Relaxed structures from a DFT study of interstitial Al in Zr4Al3 (P6/mmm)

They can include metastable forms and reference structures, such as a clean host or a free molecule. Learned potentials proposed many of the starting structures, and made any amorphous part.

A periodic cell (48 Al and 64 Zr atoms), relaxed in r2SCAN:
112
Lattice="5.443 -9.4276 0 -5.443 -9.4276 0 0 0 -21.5278" pbc="T T T"
Zr 0 -9.428 -20.127
Zr -2.721 -4.714 -20.127
Zr 2.721 -4.714 -20.127
Zr 0 0 -20.127
Zr 0 -15.713 -18.837
Zr 0 -12.57 -18.837
Zr -2.722 -10.999 -18.837
Zr 2.721 -10.999 -18.837
Zr -2.722 -7.856 -18.837
Zr 2.721 -7.856 -18.837
Zr 0 -6.285 -18.837
Zr 0 -3.143 -18.837
Zr 0 -9.428 -17.547
Zr -2.721 -4.714 -17.547
Zr 2.721 -4.714 -17.547
Zr 0 0 -17.547
Al 0 -14.141 -16.146
Al -1.361 -11.784 -16.146
Al 1.361 -11.784 -16.146
Al -2.722 -9.428 -16.146
Al 2.721 -9.428 -16.146
Al -4.082 -7.071 -16.146
Al -1.361 -7.071 -16.146
Al 1.361 -7.071 -16.146
Al 4.082 -7.071 -16.146
Al 0 -4.714 -16.146
Al -1.361 -2.357 -16.146
Al 1.361 -2.357 -16.146
Zr 0 -9.428 -14.745
Zr -2.721 -4.714 -14.745
Zr 2.721 -4.714 -14.745
Zr 0 0 -14.745
Zr 0 -15.713 -13.455
Zr 0 -12.57 -13.455
Zr -2.722 -10.999 -13.455
Zr 2.721 -10.999 -13.455
Zr -2.722 -7.856 -13.455
Zr 2.721 -7.856 -13.455
Zr 0 -6.285 -13.455
Zr 0 -3.143 -13.455
Zr 0 -9.428 -12.165
Zr -2.721 -4.714 -12.165
Zr 2.721 -4.714 -12.165
Zr 0 0 -12.165
Al 0 -14.141 -10.764
Al -1.361 -11.784 -10.764
Al 1.361 -11.784 -10.764
Al -2.722 -9.428 -10.764
Al 2.721 -9.428 -10.764
Al -4.082 -7.071 -10.764
Al -1.361 -7.071 -10.764
Al 1.361 -7.071 -10.764
Al 4.082 -7.071 -10.764
Al 0 -4.714 -10.764
Al -1.361 -2.357 -10.764
Al 1.361 -2.357 -10.764
Zr 0 -9.428 -9.363
Zr -2.721 -4.714 -9.363
Zr 2.721 -4.714 -9.363
Zr 0 0 -9.363
Zr 0 -15.713 -8.073
Zr 0 -12.57 -8.073
Zr -2.722 -10.999 -8.073
Zr 2.721 -10.999 -8.073
Zr -2.722 -7.856 -8.073
Zr 2.721 -7.856 -8.073
Zr 0 -6.285 -8.073
Zr 0 -3.143 -8.073
Zr 0 -9.428 -6.783
Zr -2.721 -4.714 -6.783
Zr 2.721 -4.714 -6.783
Zr 0 0 -6.783
Al 0 -14.141 -5.382
Al -1.361 -11.784 -5.382
Al 1.361 -11.784 -5.382
Al -2.722 -9.428 -5.382
Al 2.721 -9.428 -5.382
Al -4.082 -7.071 -5.382
Al -1.361 -7.071 -5.382
Al 1.361 -7.071 -5.382
Al 4.082 -7.071 -5.382
Al 0 -4.714 -5.382
Al -1.361 -2.357 -5.382
Al 1.361 -2.357 -5.382
Zr 0 -9.428 -3.981
Zr -2.721 -4.714 -3.981
Zr 2.721 -4.714 -3.981
Zr 0 0 -3.981
Zr 0 -15.713 -2.691
Zr 0 -12.57 -2.691
Zr -2.722 -10.999 -2.691
Zr 2.721 -10.999 -2.691
Zr -2.722 -7.856 -2.691
Zr 2.721 -7.856 -2.691
Zr 0 -6.285 -2.691
Zr 0 -3.143 -2.691
Zr 0 -9.428 -1.401
Zr -2.721 -4.714 -1.401
Zr 2.721 -4.714 -1.401
Zr 0 0 -1.401
Al 0 -14.141 0
Al -1.361 -11.784 0
Al 1.361 -11.784 0
Al -2.722 -9.428 0
Al 2.721 -9.428 0
Al -4.082 -7.071 0
Al -1.361 -7.071 0
Al 1.361 -7.071 0
Al 4.082 -7.071 0
Al 0 -4.714 0
Al -1.361 -2.357 0
Al 1.361 -2.357 0

A periodic cell (49 Al and 64 Zr atoms), relaxed in r2SCAN:
113
Lattice="5.443 -9.4276 0 -5.443 -9.4276 0 0 0 -21.5278" pbc="T T T"
Zr -5.427 -9.401 -20.181
Zr 0.033 -9.435 -20.161
Zr -2.717 -4.708 -20.163
Zr 2.7 -4.69 -20.161
Zr -0.141 -15.575 -19.088
Zr -2.531 -7.91 -19.089
Zr 0.008 -12.56 -18.876
Zr -2.734 -10.997 -18.872
Zr 2.708 -11.017 -18.862
Zr 2.73 -7.866 -18.872
Zr 0.005 -6.273 -18.876
Zr -0.009 -3.163 -18.862
Zr -2.708 -14.149 -17.56
Zr -0.012 -9.42 -17.56
Zr -0.145 -0.253 -17.619
Zr -2.77 -4.798 -17.539
Al -4.29 -7.434 -17.231
Al 0.031 -14.178 -16.162
Al 1.357 -11.785 -16.158
Al -1.408 -7.063 -16.162
Al 0.002 -4.718 -16.158
Al -1.314 -16.508 -16.136
Al -4.078 -11.786 -16.14
Al -1.361 -11.785 -16.149
Al -2.752 -9.392 -16.136
Al 2.719 -9.425 -16.14
Al 1.361 -7.071 -16.149
Al -1.361 -2.358 -16.149
Al -3.875 -6.709 -15.067
Zr -5.395 -9.345 -14.759
Zr -2.709 -14.15 -14.738
Zr -0.013 -9.421 -14.738
Zr -2.576 -4.463 -14.678
Zr 0.012 -12.573 -13.425
Zr -2.73 -11.01 -13.422
Zr 2.73 -10.98 -13.436
Zr 2.716 -7.87 -13.422
Zr -0.008 -6.277 -13.426
Zr 0.013 -3.126 -13.436
Zr -0.19 -15.66 -13.208
Zr -2.58 -7.995 -13.209
Zr 0.022 -9.453 -12.137
Zr -2.737 -4.741 -12.116
Zr 2.689 -4.708 -12.137
Zr -0.004 -0.007 -12.134
Al -0.01 -14.132 -10.687
Al -1.361 -11.793 -10.735
Al 1.365 -11.793 -10.743
Al -2.719 -9.457 -10.679
Al 2.719 -9.437 -10.733
Al -4.089 -7.083 -10.689
Al -1.347 -7.075 -10.688
Al 1.353 -7.076 -10.735
Al 4.056 -7.083 -10.678
Al -0.009 -4.715 -10.743
Al -1.364 -2.363 -10.746
Al 1.354 -2.364 -10.733
Zr 0.003 -9.438 -9.332
Zr -2.721 -4.713 -9.34
Zr 2.711 -4.716 -9.332
Zr -0.006 -0.012 -9.336
Zr -0.001 -12.575 -8.055
Zr -2.723 -11.004 -8.054
Zr 2.718 -11.001 -8.061
Zr 2.719 -7.86 -8.054
Zr -0.003 -6.289 -8.055
Zr 0 -3.147 -8.061
Zr -0.002 -15.717 -8.039
Zr -2.724 -7.861 -8.039
Zr 0 -9.43 -6.774
Zr -2.721 -4.713 -6.775
Zr 2.72 -4.715 -6.774
Zr -0.002 -0.004 -6.778
Al 0 -14.14 -5.385
Al -1.361 -11.785 -5.385
Al 1.362 -11.784 -5.385
Al -2.721 -9.43 -5.384
Al 2.722 -9.429 -5.385
Al -4.082 -7.071 -5.385
Al -1.359 -7.07 -5.385
Al 1.361 -7.071 -5.385
Al 4.081 -7.072 -5.384
Al 0 -4.713 -5.385
Al -1.361 -2.357 -5.385
Al 1.36 -2.358 -5.385
Zr 0.002 -9.428 -3.995
Zr -2.719 -4.71 -3.992
Zr 2.721 -4.713 -3.995
Zr -0.001 -0.001 -3.995
Zr 0.002 -15.709 -2.731
Zr 0.002 -12.566 -2.716
Zr -2.72 -10.996 -2.715
Zr 2.722 -10.995 -2.709
Zr -2.719 -7.853 -2.731
Zr 2.724 -7.854 -2.715
Zr 0.003 -6.282 -2.716
Zr 0.003 -3.141 -2.709
Zr -2.725 -14.132 -1.438
Zr 0.011 -9.426 -1.438
Zr -2.715 -4.704 -1.433
Zr -0.001 -0.002 -1.43
Al -0.003 -14.113 -0.091
Al -2.711 -9.438 -0.082
Al -4.075 -7.059 -0.08
Al -1.334 -7.059 -0.091
Al 4.069 -7.068 -0.082
Al -1.361 -11.777 -0.035
Al 1.367 -11.779 -0.036
Al 2.731 -9.428 -0.026
Al 1.368 -7.067 -0.035
Al 0.002 -4.706 -0.036
Al -1.357 -2.352 -0.023
Al 1.356 -2.349 -0.026

A periodic cell (49 Al and 64 Zr atoms), relaxed in r2SCAN:
113
Lattice="5.443 -9.4276 0 -5.443 -9.4276 0 0 0 -21.5278" pbc="T T T"
Zr -0.005 -9.418 -20.184
Zr 2.712 -4.711 -20.184
Zr 2.716 -14.136 -20.102
Zr 5.442 -9.425 -20.142
Zr 0.005 -15.737 -18.896
Zr -0.011 -12.562 -18.91
Zr -2.732 -10.991 -18.856
Zr 2.747 -10.987 -18.897
Zr 2.721 -7.854 -18.89
Zr -2.737 -7.844 -18.859
Zr -0.001 -6.282 -18.88
Zr -0.016 -3.132 -18.859
Zr -0.004 -9.409 -17.625
Zr 5.442 -9.425 -17.566
Zr 2.705 -4.717 -17.625
Zr -2.705 -4.721 -17.385
Al -0.205 -14.193 -16.458
Al 1.305 -11.578 -16.459
Al -1.277 -7.207 -16.321
Al 0.162 -4.715 -16.321
Al 2.746 -9.404 -16.178
Al 1.402 -7.092 -16.172
Al 4.076 -7.1 -16.178
Al 1.369 -16.438 -16.108
Al -4.082 -11.78 -16.145
Al -1.36 -11.783 -16.128
Al 4.036 -11.818 -16.108
Al -2.723 -9.427 -16.145
Zr -5.428 -9.434 -14.759
Zr -2.675 -14.159 -14.739
Zr 1.659 -13.525 -14.672
Zr 0.041 -9.456 -14.739
Al -1.649 -5.331 -14.7
Zr -2.709 -7.819 -13.461
Zr -0.025 -3.169 -13.461
Zr -0.055 -15.738 -13.401
Zr -2.748 -10.981 -13.438
Zr 2.718 -10.935 -13.401
Zr 2.766 -7.88 -13.431
Zr 0.241 -6.422 -13.318
Zr -0.194 -12.456 -13.248
Zr 2.707 -14.131 -12.17
Zr -5.439 -9.428 -12.165
Zr -0.008 -9.423 -12.12
Zr 2.715 -4.706 -12.12
Al -2.729 -9.413 -10.752
Al -4.078 -7.062 -10.755
Al -1.364 -2.362 -10.755
Al 1.346 -2.354 -10.752
Al -1.354 -16.499 -10.721
Al -0.008 -14.138 -10.7
Al -1.39 -11.766 -10.672
Al 1.356 -11.776 -10.7
Al 2.728 -9.43 -10.721
Al -1.356 -7.062 -10.749
Al 1.385 -7.082 -10.678
Al -0.003 -4.719 -10.749
Zr -2.696 -4.726 -9.362
Zr -2.722 -14.135 -9.322
Zr -5.441 -9.427 -9.349
Zr -0.004 -9.427 -9.322
Zr 2.724 -7.855 -8.051
Zr -2.726 -7.85 -8.062
Zr -0.006 -3.139 -8.062
Zr 0.001 -15.711 -8.049
Zr -0.005 -12.565 -8.035
Zr -2.73 -10.992 -8.049
Zr 2.723 -10.997 -8.049
Zr -0.006 -6.279 -8.045
Zr 2.714 -14.135 -6.775
Zr -0.005 -9.421 -6.764
Zr 5.441 -9.424 -6.776
Zr 2.716 -4.71 -6.764
Al 1.357 -16.494 -5.378
Al -0.004 -14.138 -5.372
Al -1.366 -11.779 -5.374
Al 1.358 -11.78 -5.372
Al 4.079 -11.78 -5.378
Al -2.728 -9.422 -5.376
Al 2.72 -9.424 -5.376
Al -1.367 -7.064 -5.376
Al 1.356 -7.066 -5.374
Al 4.08 -7.068 -5.376
Al -0.006 -4.708 -5.376
Al 1.354 -2.351 -5.376
Zr 2.717 -14.136 -3.976
Zr -0.005 -9.423 -3.982
Zr 5.439 -9.423 -3.981
Zr 2.717 -4.708 -3.982
Zr -0.003 -15.709 -2.699
Zr -0.002 -12.566 -2.7
Zr -2.727 -10.993 -2.697
Zr 2.719 -10.995 -2.699
Zr -2.727 -7.851 -2.696
Zr 2.72 -7.853 -2.701
Zr -0.006 -6.279 -2.698
Zr -0.006 -3.137 -2.696
Zr 2.721 -14.139 -1.412
Zr -0.004 -9.423 -1.422
Zr 5.441 -9.424 -1.414
Zr 2.718 -4.709 -1.422
Al 1.362 -16.491 -0.02
Al 0.003 -14.139 -0.027
Al -1.367 -11.778 -0.023
Al 1.362 -11.785 -0.027
Al 4.078 -11.786 -0.02
Al -2.728 -9.423 -0.017
Al 2.721 -9.423 -0.029
Al -1.371 -7.059 -0.016
Al 1.356 -7.066 -0.027
Al 4.08 -7.069 -0.029
Al -0.013 -4.708 -0.016
Al 1.355 -2.35 -0.017

A periodic cell (49 Al and 64 Zr atoms), relaxed in r2SCAN:
113
Lattice="5.443 -9.4276 0 -5.443 -9.4276 0 0 0 -21.5278" pbc="T T T"
Zr -2.716 -14.133 -20.201
Zr 2.712 -14.137 -20.154
Zr -5.434 -9.434 -20.154
Zr 0.006 -9.418 -20.089
Zr 2.78 -7.889 -18.961
Zr -0.056 -6.251 -18.961
Zr 0.009 -15.716 -18.869
Zr 0.013 -12.566 -18.856
Zr -2.724 -10.986 -18.856
Zr 2.705 -10.997 -18.854
Zr -2.711 -7.871 -18.854
Zr -0.006 -3.137 -18.869
Zr -2.679 -14.069 -17.65
Zr 5.433 -9.436 -17.576
Zr -2.723 -4.728 -17.576
Zr 0.017 -9.399 -17.358
Al 1.489 -6.85 -16.739
Al -1.444 -11.929 -16.286
Al -0.007 -14.185 -16.158
Al 1.336 -11.819 -16.182
Al 4.055 -11.779 -16.152
Al -2.738 -9.467 -16.182
Al 2.767 -9.416 -16.239
Al -4.063 -7.092 -16.152
Al -1.373 -7.026 -16.239
Al 1.327 -2.385 -16.158
Al 4.082 -7.086 -16.138
Al -0.012 -4.722 -16.138
Zr 2.679 -14.121 -14.755
Zr -5.403 -9.454 -14.755
Zr 2.659 -4.822 -14.757
Al -0.508 -10.309 -14.657
Zr 0.772 -8.091 -14.602
Zr 2.616 -10.936 -13.484
Zr -2.613 -7.917 -13.484
Zr 0.033 -15.739 -13.433
Zr -0.026 -12.717 -13.403
Zr -2.835 -11.095 -13.403
Zr -0.038 -3.127 -13.433
Zr 2.965 -7.819 -13.256
Zr -0.089 -6.057 -13.255
Zr -2.711 -14.125 -12.124
Zr 2.724 -14.124 -12.149
Zr -5.429 -9.417 -12.149
Zr 0.025 -9.385 -12.15
Al 1.35 -11.779 -10.763
Al -2.711 -9.434 -10.763
Al -1.332 -16.491 -10.673
Al 0.008 -14.149 -10.723
Al -1.359 -11.781 -10.748
Al 4.067 -11.767 -10.746
Al 2.723 -9.425 -10.706
Al -4.059 -7.075 -10.746
Al -1.358 -7.069 -10.706
Al 1.37 -7.055 -10.688
Al -0.008 -4.686 -10.673
Al 1.351 -2.354 -10.724
Zr -2.719 -14.138 -9.321
Zr 2.722 -14.136 -9.337
Zr -5.438 -9.425 -9.337
Zr -0.008 -9.442 -9.35
Zr 0.005 -12.565 -8.054
Zr -2.719 -10.992 -8.054
Zr 2.721 -10.995 -8.056
Zr -2.718 -7.856 -8.056
Zr 0.006 -15.709 -8.048
Zr 2.727 -7.853 -8.031
Zr 0.001 -6.279 -8.031
Zr 0.001 -3.136 -8.048
Zr -2.715 -14.132 -6.762
Zr 2.723 -14.137 -6.768
Zr -5.439 -9.424 -6.768
Zr 0.004 -9.421 -6.771
Al -1.355 -16.495 -5.374
Al 0.005 -14.136 -5.374
Al -4.079 -11.778 -5.374
Al -1.356 -11.778 -5.377
Al 1.364 -11.78 -5.377
Al -2.718 -9.423 -5.377
Al 2.725 -9.425 -5.374
Al -4.078 -7.067 -5.375
Al -1.36 -7.067 -5.374
Al 1.364 -7.066 -5.371
Al 0.001 -4.708 -5.374
Al -1.359 -2.352 -5.375
Zr -2.717 -14.135 -3.983
Zr -5.44 -9.423 -3.979
Zr 0.002 -9.425 -3.98
Zr -2.719 -4.709 -3.979
Zr 0.004 -15.711 -2.698
Zr 0.005 -12.563 -2.695
Zr -2.717 -10.992 -2.695
Zr 2.723 -10.994 -2.695
Zr -2.717 -7.853 -2.695
Zr 2.723 -7.855 -2.704
Zr 0.001 -6.283 -2.704
Zr 0 -3.138 -2.698
Zr -2.718 -14.135 -1.426
Zr 2.721 -14.137 -1.416
Zr -5.439 -9.426 -1.416
Zr 0.001 -9.427 -1.408
Al -1.35 -16.497 -0.039
Al 0.004 -14.137 -0.018
Al -4.079 -11.779 -0.019
Al -1.352 -11.771 -0.009
Al 1.357 -11.775 -0.013
Al 4.083 -11.78 -0.018
Al -2.71 -9.426 -0.013
Al 2.719 -9.431 -0.032
Al -4.078 -7.069 -0.018
Al -1.362 -7.075 -0.032
Al 1.36 -7.073 -0.044
Al -0.003 -4.704 -0.039

A periodic cell (49 Al and 64 Zr atoms), relaxed in r2SCAN:
113
Lattice="5.443 -9.4276 0 -5.443 -9.4276 0 0 0 -21.5278" pbc="T T T"
Zr 0.018 -9.459 -20.156
Zr -2.74 -4.747 -20.177
Zr 2.686 -4.713 -20.156
Zr -0.007 -0.013 -20.158
Zr -0.193 -15.666 -19.083
Zr -2.584 -8.001 -19.083
Zr 0.008 -12.579 -18.867
Zr -2.734 -11.016 -18.87
Zr 2.727 -10.986 -18.857
Zr 2.713 -7.875 -18.87
Zr -0.012 -6.283 -18.867
Zr 0.009 -3.131 -18.857
Zr -0.017 -9.427 -17.555
Zr 2.731 -4.729 -17.555
Zr -2.58 -4.469 -17.614
Zr -5.399 -9.352 -17.534
Al -3.878 -6.717 -17.224
Al -1.318 -16.514 -16.157
Al -2.756 -9.398 -16.157
Al 2.715 -9.431 -16.153
Al 1.361 -2.364 -16.153
Al 0.027 -14.184 -16.131
Al -1.365 -11.791 -16.144
Al 1.353 -11.791 -16.135
Al -1.411 -7.069 -16.131
Al 1.357 -7.078 -16.144
Al -0.002 -4.725 -16.135
Al -1.365 -2.364 -16.144
Al -4.296 -7.442 -15.061
Zr -2.774 -4.805 -14.754
Zr -0.017 -9.427 -14.733
Zr 2.731 -4.728 -14.733
Zr -0.151 -0.261 -14.673
Zr 0.004 -12.567 -13.417
Zr -2.738 -11.004 -13.42
Zr 2.704 -11.024 -13.431
Zr 2.726 -7.873 -13.42
Zr 0.001 -6.28 -13.417
Zr -0.013 -3.17 -13.431
Zr -0.145 -15.582 -13.204
Zr -2.535 -7.917 -13.204
Zr -5.432 -9.408 -12.111
Zr 0.028 -9.441 -12.132
Zr -2.722 -4.715 -12.129
Zr 2.696 -4.696 -12.132
Al -0.007 -14.119 -10.674
Al -1.365 -11.783 -10.73
Al 1.363 -11.785 -10.728
Al -2.716 -9.445 -10.683
Al 2.727 -9.434 -10.738
Al -4.079 -7.066 -10.684
Al -1.338 -7.066 -10.674
Al 1.364 -7.074 -10.73
Al 4.065 -7.074 -10.683
Al -0.002 -4.712 -10.728
Al -1.362 -2.359 -10.741
Al 1.352 -2.356 -10.738
Zr 0.007 -9.433 -9.327
Zr -2.719 -4.71 -9.331
Zr 2.714 -4.711 -9.327
Zr -0.005 -0.008 -9.334
Zr -2.724 -11.002 -8.05
Zr 2.717 -11.002 -8.056
Zr 2.72 -7.86 -8.05
Zr 0 -3.148 -8.056
Zr -0.002 -15.716 -8.034
Zr -0.002 -12.573 -8.049
Zr -2.723 -7.859 -8.034
Zr -0.001 -6.289 -8.049
Zr -0.002 -9.434 -6.769
Zr -2.723 -4.717 -6.772
Zr 2.717 -4.719 -6.769
Zr -0.004 -0.008 -6.771
Al -0.004 -14.146 -5.379
Al -1.364 -11.791 -5.38
Al 1.358 -11.791 -5.38
Al -2.725 -9.436 -5.38
Al 2.718 -9.436 -5.38
Al -4.086 -7.077 -5.38
Al -1.363 -7.077 -5.379
Al 1.357 -7.077 -5.38
Al 4.077 -7.079 -5.38
Al -0.004 -4.719 -5.38
Al -1.365 -2.364 -5.38
Al 1.356 -2.364 -5.38
Zr -0.004 -9.436 -3.99
Zr -2.725 -4.72 -3.989
Zr 2.716 -4.721 -3.99
Zr -0.006 -0.011 -3.987
Zr -0.006 -15.723 -2.726
Zr -0.005 -12.581 -2.709
Zr -2.727 -11.01 -2.711
Zr 2.714 -11.007 -2.704
Zr -2.727 -7.867 -2.726
Zr 2.715 -7.866 -2.711
Zr -0.006 -6.295 -2.709
Zr -0.003 -3.153 -2.704
Zr 0 -9.444 -1.433
Zr -2.724 -4.719 -1.425
Zr 2.707 -4.722 -1.433
Zr -0.01 -0.017 -1.428
Al -0.013 -14.138 -0.077
Al -2.722 -9.463 -0.086
Al -4.093 -7.089 -0.075
Al -1.351 -7.081 -0.077
Al 4.052 -7.089 -0.086
Al -1.365 -11.799 -0.029
Al 1.361 -11.799 -0.022
Al 2.716 -9.443 -0.031
Al 1.35 -7.082 -0.029
Al -0.013 -4.721 -0.022
Al -1.367 -2.369 -0.018
Al 1.351 -2.37 -0.031

A periodic cell (49 Al and 64 Zr atoms), relaxed in r2SCAN:
113
Lattice="5.443 -9.4276 0 -5.443 -9.4276 0 0 0 -21.5278" pbc="T T T"
Al -1.383 -11.789 -21.524
Al 1.385 -11.828 -21.487
Al -2.742 -9.436 -21.524
Al -1.391 -7.019 -21.487
Al 1.338 -2.364 -21.508
Al 1.628 -14.767 -20.08
Zr 5.38 -9.465 -20.119
Zr -0.037 -9.443 -20.139
Zr 2.653 -4.741 -20.119
Zr -1.68 -4.107 -20.052
Zr 0.003 -12.605 -18.841
Zr -2.716 -10.99 -18.818
Zr 2.704 -10.945 -18.781
Zr 2.656 -7.889 -18.81
Zr -2.756 -7.828 -18.841
Zr 0.033 -6.319 -18.781
Zr -0.263 -15.858 -18.697
Zr 0.172 -3.037 -18.627
Zr 2.714 -14.14 -17.549
Zr -0.026 -9.437 -17.544
Zr 5.429 -9.432 -17.5
Zr 2.706 -4.715 -17.5
Al 1.335 -16.499 -16.129
Al -0.019 -14.155 -16.129
Al -4.075 -11.775 -16.051
Al -1.368 -11.79 -16.131
Al 1.342 -11.799 -16.134
Al 4.065 -11.785 -16.079
Al -2.735 -9.422 -16.131
Al 2.694 -9.439 -16.1
Al -1.387 -7.071 -16.134
Al 1.332 -7.08 -16.1
Al 4.037 -7.091 -16.058
Al -0.014 -4.719 -16.079
Zr 2.674 -14.163 -14.741
Zr -0.024 -9.435 -14.729
Zr 5.425 -9.436 -14.702
Zr 2.7 -4.716 -14.702
Zr -0.015 -15.716 -13.425
Zr -0.016 -12.575 -13.441
Zr -2.735 -11.001 -13.428
Zr 2.699 -11.006 -13.428
Zr -2.739 -7.859 -13.441
Zr 2.698 -7.864 -13.43
Zr -0.023 -6.292 -13.428
Zr -0.016 -3.146 -13.415
Zr 2.707 -14.144 -12.155
Zr -0.02 -9.433 -12.156
Zr 5.426 -9.43 -12.144
Zr 2.706 -4.718 -12.144
Al 1.345 -16.501 -10.756
Al -0.015 -14.145 -10.756
Al -1.376 -11.788 -10.756
Al 1.342 -11.789 -10.758
Al 4.063 -11.789 -10.752
Al -2.737 -9.431 -10.756
Al 2.701 -9.433 -10.755
Al -1.379 -7.076 -10.758
Al 1.341 -7.077 -10.755
Al 4.065 -7.075 -10.754
Al -0.018 -4.719 -10.752
Al 1.344 -2.361 -10.754
Zr 2.704 -14.145 -9.356
Zr -0.018 -9.432 -9.361
Zr 5.426 -9.432 -9.361
Zr 2.704 -4.717 -9.361
Zr -0.016 -15.716 -8.077
Zr -0.016 -12.574 -8.076
Zr -2.738 -11.002 -8.076
Zr 2.702 -11.004 -8.078
Zr -2.738 -7.86 -8.076
Zr 2.701 -7.862 -8.081
Zr -0.019 -6.29 -8.078
Zr -0.019 -3.148 -8.08
Zr 2.7 -14.148 -6.792
Zr -0.02 -9.433 -6.794
Zr 5.425 -9.432 -6.802
Zr 2.703 -4.718 -6.802
Al 1.349 -16.496 -5.396
Al -0.009 -14.144 -5.396
Al -1.377 -11.787 -5.396
Al 1.343 -11.795 -5.4
Al 4.059 -11.794 -5.406
Al -2.737 -9.432 -5.396
Al 2.7 -9.432 -5.408
Al -1.384 -7.072 -5.4
Al 1.341 -7.078 -5.408
Al 4.065 -7.075 -5.407
Al -0.025 -4.72 -5.406
Al 1.345 -2.36 -5.402
Zr 2.705 -14.145 -3.954
Zr -0.021 -9.434 -3.994
Zr 5.426 -9.427 -4.035
Zr 2.708 -4.72 -4.035
Zr -0.011 -3.143 -2.762
Zr -0.021 -15.719 -2.732
Zr -0.006 -12.568 -2.711
Zr -2.733 -11 -2.708
Zr 2.674 -10.997 -2.748
Zr -2.728 -7.854 -2.711
Zr 2.7 -7.863 -2.742
Zr -0.027 -6.318 -2.748
Zr 5.425 -9.418 -1.476
Zr 2.716 -4.726 -1.476
Zr -0.021 -9.434 -1.418
Zr 2.683 -14.158 -1.237
Al 4.116 -11.587 -0.311
Al 0.183 -4.775 -0.311
Al 1.255 -16.644 -0.173
Al -0.184 -14.151 -0.173
Al 2.675 -9.413 -0.03
Al 1.345 -7.109 -0.03
Al 4.019 -7.101 -0.024

A periodic cell (49 Al and 64 Zr atoms), relaxed in r2SCAN:
113
Lattice="5.443 -9.4276 0 -5.443 -9.4276 0 0 0 -21.5278" pbc="T T T"
Zr -0.008 -9.427 -20.194
Zr 5.431 -9.42 -20.152
Zr 2.717 -4.706 -20.194
Zr 2.714 -14.136 -20.112
Zr 0.003 -15.713 -18.87
Zr -0.013 -12.562 -18.891
Zr -2.734 -10.99 -18.9
Zr 2.724 -11 -18.87
Zr -2.76 -7.857 -18.907
Zr 2.719 -7.854 -18.867
Zr -0.002 -6.283 -18.92
Zr -0.018 -3.108 -18.907
Zr -2.719 -14.128 -17.635
Zr -0.01 -9.436 -17.635
Zr 5.43 -9.419 -17.576
Zr 2.692 -14.123 -17.395
Al -1.319 -7.266 -16.468
Al 0.191 -4.651 -16.469
Al -0.176 -14.13 -16.332
Al 1.264 -11.637 -16.332
Al -1.415 -11.752 -16.182
Al -4.089 -11.744 -16.188
Al -2.759 -9.44 -16.188
Al 2.71 -9.417 -16.155
Al 4.068 -7.064 -16.155
Al 1.346 -7.061 -16.138
Al -4.049 -7.026 -16.118
Al -1.382 -2.406 -16.118
Zr 5.415 -9.41 -14.769
Al 1.635 -13.514 -14.711
Zr -0.054 -9.389 -14.75
Zr -1.672 -5.318 -14.682
Zr 2.661 -4.685 -14.75
Zr 0.011 -15.676 -13.471
Zr 2.696 -11.026 -13.472
Zr -2.779 -10.965 -13.441
Zr -2.731 -7.909 -13.412
Zr 2.735 -7.863 -13.448
Zr 0.041 -3.107 -13.412
Zr -0.255 -12.422 -13.328
Zr 0.18 -6.388 -13.259
Zr 5.425 -9.417 -12.175
Zr -2.721 -4.714 -12.18
Zr -0.006 -9.421 -12.13
Zr 2.714 -4.711 -12.131
Al -1.36 -16.49 -10.762
Al 1.351 -16.482 -10.765
Al -0.011 -14.126 -10.76
Al 1.343 -11.782 -10.76
Al 4.064 -11.782 -10.765
Al 2.716 -9.431 -10.762
Al -1.398 -11.762 -10.689
Al -2.741 -9.414 -10.731
Al -1.37 -7.068 -10.71
Al 1.376 -7.079 -10.682
Al -0.006 -4.706 -10.71
Al 1.34 -2.345 -10.731
Zr 2.683 -14.118 -9.373
Zr 5.427 -9.418 -9.36
Zr -0.01 -9.417 -9.332
Zr 2.708 -4.709 -9.332
Zr -0.008 -15.705 -8.072
Zr -0.007 -12.565 -8.056
Zr -2.737 -10.989 -8.061
Zr 2.712 -10.995 -8.072
Zr 2.716 -7.852 -8.059
Zr -2.736 -7.847 -8.059
Zr -0.015 -3.133 -8.059
Zr -0.008 -6.279 -8.046
Zr 2.716 -14.137 -6.786
Zr -0.009 -9.423 -6.775
Zr 5.432 -9.42 -6.786
Zr 2.714 -4.707 -6.775
Al 1.351 -16.492 -5.389
Al -0.007 -14.136 -5.387
Al -1.37 -11.778 -5.384
Al 1.353 -11.78 -5.387
Al 4.072 -11.778 -5.389
Al -2.733 -9.42 -5.386
Al 2.714 -9.423 -5.387
Al -1.371 -7.064 -5.383
Al 1.353 -7.065 -5.384
Al 4.075 -7.066 -5.387
Al -0.01 -4.706 -5.383
Al 1.349 -2.349 -5.386
Zr 2.713 -14.135 -3.986
Zr -0.009 -9.421 -3.992
Zr 5.434 -9.421 -3.992
Zr 2.713 -4.708 -3.992
Zr -0.008 -15.707 -2.707
Zr -0.007 -12.565 -2.708
Zr -2.734 -10.991 -2.711
Zr 2.714 -10.993 -2.707
Zr 2.714 -7.851 -2.707
Zr -2.732 -7.849 -2.709
Zr -0.011 -6.278 -2.71
Zr -0.011 -3.135 -2.709
Zr 2.708 -14.133 -1.423
Zr -0.009 -9.421 -1.432
Zr 5.432 -9.42 -1.425
Zr 2.712 -4.708 -1.433
Al 1.351 -16.486 -0.031
Al 0 -14.136 -0.026
Al -1.369 -11.779 -0.037
Al 1.357 -11.785 -0.026
Al 4.068 -11.781 -0.031
Al -2.734 -9.421 -0.039
Al 2.715 -9.421 -0.027
Al -1.375 -7.059 -0.037
Al 1.354 -7.066 -0.033
Al 4.074 -7.067 -0.027
Al -0.016 -4.706 -0.037
Al 1.349 -2.348 -0.039
